Relaxed surfaces of MoN2Zr2 (P4/nmm)

Miller indices refer to the conventional cell with roughly a = 3.2 Å, c = 24.6 Å. A slab's termination, or an adsorbate's site, needn't be the most stable one. Unless it was free, the lattice is the bulk crystal's, which may come from another functional.

A (001) slab (4 Mo, 8 N and 8 Zr atoms), relaxed in r2SCAN with the first 12 atoms held:
20
Lattice="3.2211 0 0 0 3.2211 0 0 0 37.4771" pbc="T T F"
Mo 0 1.611 11.855
Mo 1.611 0 13.273
Mo 0 1.611 14.937
Mo 1.611 0 16.355
Zr 0 1.611 18.308
N 1.611 0 18.522
Zr 1.611 0 20.71
N 0 1.611 20.705
N 1.611 0 22.994
Zr 0 1.611 23.061
Zr 1.611 0 25.308
N 0 1.611 25.365
N 1.611 0 7.492
Zr 0 1.611 7.626
N 0 1.611 9.686
Zr 1.611 0 9.916
N 1.611 0 27.636
Zr 0 1.611 27.642
Zr 1.611 0 29.832
N 0 1.611 29.999
